Relaxed surfaces of Pd17Se15 (Pm-3m)

Miller indices refer to the conventional cell with roughly a = 10.6 Å. A slab's termination, or an adsorbate's site, needn't be the most stable one. Unless it was free, the lattice is the bulk crystal's, which may come from another functional.

A (100) slab (34 Pd and 30 Se atoms), relaxed in RPBE with the first 24 atoms held:
64
Lattice="10.8731 0 0 0 10.8731 0 0 0 23.5215" pbc="T T F"
Se 5.437 2.93 9.647
Se 2.93 5.437 9.647
Se 7.943 5.437 9.647
Se 5.437 7.943 9.647
Pd 5.437 5.437 9.758
Se 0 0 9.949
Pd 3.805 1.61 10.966
Pd 7.068 1.61 10.966
Pd 1.61 3.805 10.966
Pd 9.263 3.805 10.966
Pd 1.61 7.068 10.966
Pd 9.263 7.068 10.966
Pd 3.805 9.263 10.966
Pd 7.068 9.263 10.966
Pd 0 0 12.577
Se 2.628 0 12.577
Se 8.245 0 12.577
Se 0 2.628 12.577
Se 3.589 3.589 12.577
Se 7.284 3.589 12.577
Pd 5.437 5.437 12.577
Se 3.589 7.284 12.577
Se 7.284 7.284 12.577
Se 0 8.245 12.577
Se 2.966 2.966 6.969
Se 7.907 2.966 6.969
Se 2.966 7.907 6.969
Se 7.907 7.907 6.969
Pd 5.437 2.856 7.244
Pd 2.856 5.437 7.244
Pd 8.017 5.437 7.244
Pd 5.437 8.017 7.244
Pd 5.437 0 7.395
Pd 0 5.437 7.395
Pd 1.589 1.589 8.666
Pd 9.285 1.589 8.666
Pd 1.589 9.285 8.666
Pd 9.285 9.285 8.666
Se 3.522 0 8.958
Se 7.351 0 8.958
Se 0 3.522 8.958
Se 0 7.351 8.958
Pd 3.856 1.624 14.165
Pd 7.017 1.624 14.165
Pd 1.624 3.856 14.165
Pd 9.249 3.856 14.165
Pd 1.624 7.017 14.165
Pd 9.249 7.017 14.165
Pd 3.856 9.249 14.165
Pd 7.017 9.249 14.165
Se 0 0 15.12
Pd 5.437 5.437 15.32
Se 5.437 2.927 15.575
Se 2.927 5.437 15.575
Se 7.946 5.437 15.575
Se 5.437 7.946 15.575
Se 3.562 0 16.112
Se 7.311 0 16.112
Pd 1.539 1.539 16.061
Pd 9.334 1.539 16.061
Se 0 3.562 16.112
Se 0 7.311 16.112
Pd 1.539 9.334 16.061
Pd 9.334 9.334 16.061

A (100) slab (34 Pd and 30 Se atoms), relaxed in RPBE with the first 40 atoms held:
64
Lattice="10.8731 0 0 0 10.8731 0 0 0 23.5215" pbc="T T F"
Se 3.562 0 6.159
Se 7.311 0 6.159
Pd 1.539 1.539 6.21
Pd 9.334 1.539 6.21
Se 0 3.562 6.159
Se 0 7.311 6.159
Pd 1.539 9.334 6.21
Pd 9.334 9.334 6.21
Se 5.437 2.927 6.696
Se 2.927 5.437 6.696
Se 7.946 5.437 6.696
Se 5.437 7.946 6.696
Pd 5.437 5.437 6.951
Se 0 0 7.151
Pd 3.856 1.624 8.106
Pd 7.017 1.624 8.106
Pd 1.624 3.856 8.106
Pd 9.249 3.856 8.106
Pd 1.624 7.017 8.106
Pd 9.249 7.017 8.106
Pd 3.856 9.249 8.106
Pd 7.017 9.249 8.106
Pd 0 0 9.695
Se 2.628 0 9.695
Se 8.245 0 9.695
Se 0 2.628 9.695
Se 3.589 3.589 9.695
Se 7.284 3.589 9.695
Pd 5.437 5.437 9.695
Se 3.589 7.284 9.695
Se 7.284 7.284 9.695
Se 0 8.245 9.695
Pd 3.805 1.61 11.305
Pd 7.068 1.61 11.305
Pd 1.61 3.805 11.305
Pd 9.263 3.805 11.305
Pd 1.61 7.068 11.305
Pd 9.263 7.068 11.305
Pd 3.805 9.263 11.305
Pd 7.068 9.263 11.305
Se 0 0 12.456
Pd 5.437 5.437 12.497
Se 5.437 2.935 12.588
Se 2.935 5.437 12.588
Se 7.938 5.437 12.588
Se 5.437 7.938 12.588
Se 3.522 0 13.323
Se 7.351 0 13.323
Se 0 3.522 13.323
Se 0 7.351 13.323
Pd 1.591 1.591 13.661
Pd 9.282 1.591 13.661
Pd 1.591 9.282 13.661
Pd 9.282 9.282 13.661
Pd 5.437 0 14.88
Pd 0 5.437 14.88
Pd 5.437 2.863 15.001
Pd 2.863 5.437 15.001
Pd 8.01 5.437 15.001
Pd 5.437 8.01 15.001
Se 2.979 2.979 15.305
Se 7.894 2.979 15.305
Se 2.979 7.894 15.305
Se 7.894 7.894 15.305

A (100) slab with H added as an adsorbate (1 H, 34 Pd and 30 Se atoms), relaxed in RPBE with the first 40 atoms held:
65
Lattice="10.8731 0 0 0 10.8731 0 0 0 23.5215" pbc="T T F"
Se 3.562 0 6.159
Se 7.311 0 6.159
Pd 1.539 1.539 6.21
Pd 9.334 1.539 6.21
Se 0 3.562 6.159
Se 0 7.311 6.159
Pd 1.539 9.334 6.21
Pd 9.334 9.334 6.21
Se 5.437 2.927 6.696
Se 2.927 5.437 6.696
Se 7.946 5.437 6.696
Se 5.437 7.946 6.696
Pd 5.437 5.437 6.951
Se 0 0 7.151
Pd 3.856 1.624 8.106
Pd 7.017 1.624 8.106
Pd 1.624 3.856 8.106
Pd 9.249 3.856 8.106
Pd 1.624 7.017 8.106
Pd 9.249 7.017 8.106
Pd 3.856 9.249 8.106
Pd 7.017 9.249 8.106
Pd 0 0 9.695
Se 2.628 0 9.695
Se 8.245 0 9.695
Se 0 2.628 9.695
Se 3.589 3.589 9.695
Se 7.284 3.589 9.695
Pd 5.437 5.437 9.695
Se 3.589 7.284 9.695
Se 7.284 7.284 9.695
Se 0 8.245 9.695
Pd 3.805 1.61 11.305
Pd 7.068 1.61 11.305
Pd 1.61 3.805 11.305
Pd 9.263 3.805 11.305
Pd 1.61 7.068 11.305
Pd 9.263 7.068 11.305
Pd 3.805 9.263 11.305
Pd 7.068 9.263 11.305
Se 0.028 0 12.471
Pd 5.435 5.437 12.494
Se 5.438 2.931 12.586
Se 2.944 5.437 12.559
Se 7.936 5.437 12.585
Se 5.438 7.942 12.586
Se 3.524 0 13.327
Se 7.337 0 13.317
Se 10.853 3.498 13.316
Se 10.853 7.375 13.316
Pd 1.613 1.622 13.667
Pd 9.278 1.577 13.665
Pd 1.613 9.252 13.667
Pd 9.278 9.296 13.665
Pd 5.435 0 14.889
Pd 10.586 5.437 14.875
Pd 5.452 2.852 15.002
Pd 3.006 5.437 15.018
Pd 7.834 5.437 14.993
Pd 5.452 8.021 15.002
H 1.336 5.437 15.194
Se 3.023 2.953 15.324
Se 7.891 2.975 15.316
Se 3.023 7.92 15.324
Se 7.891 7.898 15.316

A (100) slab with H added as an adsorbate (1 H, 34 Pd and 30 Se atoms), relaxed in RPBE with the first 40 atoms held:
65
Lattice="10.8731 0 0 0 10.8731 0 0 0 23.5215" pbc="T T F"
Se 3.562 0 6.159
Se 7.311 0 6.159
Pd 1.539 1.539 6.21
Pd 9.334 1.539 6.21
Se 0 3.562 6.159
Se 0 7.311 6.159
Pd 1.539 9.334 6.21
Pd 9.334 9.334 6.21
Se 5.437 2.927 6.696
Se 2.927 5.437 6.696
Se 7.946 5.437 6.696
Se 5.437 7.946 6.696
Pd 5.437 5.437 6.951
Se 0 0 7.151
Pd 3.856 1.624 8.106
Pd 7.017 1.624 8.106
Pd 1.624 3.856 8.106
Pd 9.249 3.856 8.106
Pd 1.624 7.017 8.106
Pd 9.249 7.017 8.106
Pd 3.856 9.249 8.106
Pd 7.017 9.249 8.106
Pd 0 0 9.695
Se 2.628 0 9.695
Se 8.245 0 9.695
Se 0 2.628 9.695
Se 3.589 3.589 9.695
Se 7.284 3.589 9.695
Pd 5.437 5.437 9.695
Se 3.589 7.284 9.695
Se 7.284 7.284 9.695
Se 0 8.245 9.695
Pd 3.805 1.61 11.305
Pd 7.068 1.61 11.305
Pd 1.61 3.805 11.305
Pd 9.263 3.805 11.305
Pd 1.61 7.068 11.305
Pd 9.263 7.068 11.305
Pd 3.805 9.263 11.305
Pd 7.068 9.263 11.305
Se 0 0.014 12.445
Pd 5.437 5.436 12.493
Se 5.437 2.931 12.589
Se 2.936 5.436 12.584
Se 7.937 5.436 12.584
Se 5.437 7.935 12.577
Se 0 3.496 13.328
Se 0 7.321 13.292
Se 3.514 10.849 13.342
Se 7.359 10.849 13.342
Pd 1.625 1.606 13.629
Pd 9.248 1.606 13.629
Pd 1.588 9.252 13.638
Pd 9.285 9.252 13.638
Pd 0 5.385 14.946
Pd 5.437 10.86 14.897
Pd 5.437 2.865 15.001
Pd 2.847 5.408 14.998
Pd 8.026 5.408 14.998
Pd 5.437 7.997 14.984
Se 2.982 2.954 15.304
Se 7.891 2.954 15.304
Se 2.973 7.872 15.285
Se 7.9 7.872 15.285
H 0 4.229 15.994

A (100) slab with H added as an adsorbate (1 H, 34 Pd and 30 Se atoms), relaxed in RPBE with the first 40 atoms held:
65
Lattice="10.8731 0 0 0 10.8731 0 0 0 23.5215" pbc="T T F"
Se 3.562 0 6.159
Se 7.311 0 6.159
Pd 1.539 1.539 6.21
Pd 9.334 1.539 6.21
Se 0 3.562 6.159
Se 0 7.311 6.159
Pd 1.539 9.334 6.21
Pd 9.334 9.334 6.21
Se 5.437 2.927 6.696
Se 2.927 5.437 6.696
Se 7.946 5.437 6.696
Se 5.437 7.946 6.696
Pd 5.437 5.437 6.951
Se 0 0 7.151
Pd 3.856 1.624 8.106
Pd 7.017 1.624 8.106
Pd 1.624 3.856 8.106
Pd 9.249 3.856 8.106
Pd 1.624 7.017 8.106
Pd 9.249 7.017 8.106
Pd 3.856 9.249 8.106
Pd 7.017 9.249 8.106
Pd 0 0 9.695
Se 2.628 0 9.695
Se 8.245 0 9.695
Se 0 2.628 9.695
Se 3.589 3.589 9.695
Se 7.284 3.589 9.695
Pd 5.437 5.437 9.695
Se 3.589 7.284 9.695
Se 7.284 7.284 9.695
Se 0 8.245 9.695
Pd 3.805 1.61 11.305
Pd 7.068 1.61 11.305
Pd 1.61 3.805 11.305
Pd 9.263 3.805 11.305
Pd 1.61 7.068 11.305
Pd 9.263 7.068 11.305
Pd 3.805 9.263 11.305
Pd 7.068 9.263 11.305
Se 10.818 10.818 12.432
Pd 5.429 5.429 12.497
Se 5.447 2.92 12.618
Se 2.92 5.447 12.618
Se 7.932 5.434 12.582
Se 5.434 7.932 12.582
Se 10.866 3.518 13.288
Se 10.863 7.34 13.315
Se 3.518 10.866 13.288
Se 7.34 10.863 13.315
Pd 9.291 1.571 13.632
Pd 1.571 9.291 13.632
Pd 1.492 1.492 13.653
Pd 9.238 9.238 13.651
Pd 10.84 5.424 14.859
Pd 5.424 10.84 14.859
Pd 7.982 5.402 15.005
Pd 5.402 7.982 15.005
Pd 5.529 2.808 15.082
Pd 2.808 5.529 15.082
Se 2.999 2.999 15.244
Se 7.94 2.951 15.3
Se 7.849 7.849 15.301
Se 2.951 7.94 15.3
H 2.637 2.637 16.648

A (100) slab with OH added as an adsorbate (1 H, 1 O, 34 Pd and 30 Se atoms), relaxed in RPBE with the first 40 atoms held:
66
Lattice="10.8731 0 0 0 10.8731 0 0 0 23.5215" pbc="T T F"
Se 3.562 0 6.159
Se 7.311 0 6.159
Pd 1.539 1.539 6.21
Pd 9.334 1.539 6.21
Se 0 3.562 6.159
Se 0 7.311 6.159
Pd 1.539 9.334 6.21
Pd 9.334 9.334 6.21
Se 5.437 2.927 6.696
Se 2.927 5.437 6.696
Se 7.946 5.437 6.696
Se 5.437 7.946 6.696
Pd 5.437 5.437 6.951
Se 0 0 7.151
Pd 3.856 1.624 8.106
Pd 7.017 1.624 8.106
Pd 1.624 3.856 8.106
Pd 9.249 3.856 8.106
Pd 1.624 7.017 8.106
Pd 9.249 7.017 8.106
Pd 3.856 9.249 8.106
Pd 7.017 9.249 8.106
Pd 0 0 9.695
Se 2.628 0 9.695
Se 8.245 0 9.695
Se 0 2.628 9.695
Se 3.589 3.589 9.695
Se 7.284 3.589 9.695
Pd 5.437 5.437 9.695
Se 3.589 7.284 9.695
Se 7.284 7.284 9.695
Se 0 8.245 9.695
Pd 3.805 1.61 11.305
Pd 7.068 1.61 11.305
Pd 1.61 3.805 11.305
Pd 9.263 3.805 11.305
Pd 1.61 7.068 11.305
Pd 9.263 7.068 11.305
Pd 3.805 9.263 11.305
Pd 7.068 9.263 11.305
Pd 5.436 5.434 12.488
Se 10.861 10.851 12.453
Se 5.435 2.933 12.577
Se 2.945 5.435 12.581
Se 7.928 5.434 12.577
Se 5.438 7.941 12.577
Se 10.872 3.612 13.291
Se 0 7.294 13.316
Se 3.477 0.014 13.35
Se 7.395 0.015 13.358
Pd 1.571 1.638 13.635
Pd 9.289 1.649 13.633
Pd 1.599 9.227 13.631
Pd 9.253 9.207 13.624
Pd 5.431 10.869 14.862
Pd 5.43 2.846 14.986
Pd 0.001 5.373 14.991
Pd 2.857 5.428 14.994
Pd 7.988 5.432 14.985
Pd 5.432 8.023 14.986
Se 2.976 2.97 15.281
Se 7.887 2.975 15.285
Se 2.981 7.895 15.289
Se 7.868 7.894 15.28
O 10.821 6.401 16.683
H 0.601 7.123 16.703

A (100) slab with OH added as an adsorbate (1 H, 1 O, 34 Pd and 30 Se atoms), relaxed in RPBE with the first 42 atoms held:
66
Lattice="10.8731 0 0 0 10.8731 0 0 0 23.5215" pbc="T T F"
Se 2.966 2.966 5.719
Se 7.907 2.966 5.719
Se 2.966 7.907 5.719
Se 7.907 7.907 5.719
Pd 5.437 2.856 5.994
Pd 2.856 5.437 5.994
Pd 8.017 5.437 5.994
Pd 5.437 8.017 5.994
Pd 5.437 0 6.145
Pd 0 5.437 6.145
Pd 1.589 1.589 7.416
Pd 9.285 1.589 7.416
Pd 1.589 9.285 7.416
Pd 9.285 9.285 7.416
Se 3.522 0 7.708
Se 7.351 0 7.708
Se 0 3.522 7.708
Se 0 7.351 7.708
Se 5.437 2.93 8.397
Se 2.93 5.437 8.397
Se 7.943 5.437 8.397
Se 5.437 7.943 8.397
Pd 5.437 5.437 8.508
Se 0 0 8.699
Pd 3.805 1.61 9.716
Pd 7.068 1.61 9.716
Pd 1.61 3.805 9.716
Pd 9.263 3.805 9.716
Pd 1.61 7.068 9.716
Pd 9.263 7.068 9.716
Pd 3.805 9.263 9.716
Pd 7.068 9.263 9.716
Pd 0 0 11.327
Se 2.628 0 11.327
Se 8.245 0 11.327
Se 0 2.628 11.327
Se 3.589 3.589 11.327
Se 7.284 3.589 11.327
Pd 5.437 5.437 11.327
Se 3.589 7.284 11.327
Se 7.284 7.284 11.327
Se 0 8.245 11.327
Pd 3.843 1.625 12.915
Pd 7.03 1.625 12.915
Pd 1.614 3.865 12.901
Pd 9.259 3.865 12.901
Pd 1.634 7.019 12.938
Pd 9.239 7.019 12.938
Pd 3.785 9.258 12.952
Pd 7.088 9.258 12.952
Se 0 0.072 13.869
Pd 5.437 5.361 14.122
Se 5.437 7.884 14.161
Se 5.437 2.884 14.332
Se 2.912 5.402 14.35
Se 7.961 5.402 14.35
Pd 1.532 1.601 14.841
Pd 9.341 1.601 14.841
Pd 1.476 9.376 14.849
Pd 9.397 9.376 14.849
Se 3.517 0.029 14.892
Se 7.356 0.029 14.892
Se 0 3.62 14.865
Se 0 7.317 14.863
O 5.437 8.147 15.994
H 5.437 9.117 16.132
